Relaxed crystal structures

KSbP2Se6 (P21), relaxed in rev-vdW-DF2:
{"group": "P2_1", "cell": {"a": 6.914, "b": 7.785, "c": 10.101, "beta": 91.21}, "sites": [["K", "2a", 0.1938, 0, -0.0002], ["Sb", "2a", 0.3082, 0.7343, 0.4849], ["P", "2a", 0.1919, 0.2927, 0.3235], ["P", "2a", 0.2986, 0.5109, 0.1949], ["Se", "2a", 0.081, 0.6962, 0.7634], ["Se", "2a", 0.0819, 0.7142, 0.2293], ["Se", "2a", 0.1494, 0.4172, 0.5248], ["Se", "2a", 0.3333, 0.4192, -0.0044], ["Se", "2a", 0.4266, 0.0943, 0.323], ["Se", "2a", 0.4343, 0.0968, 0.6906]]}
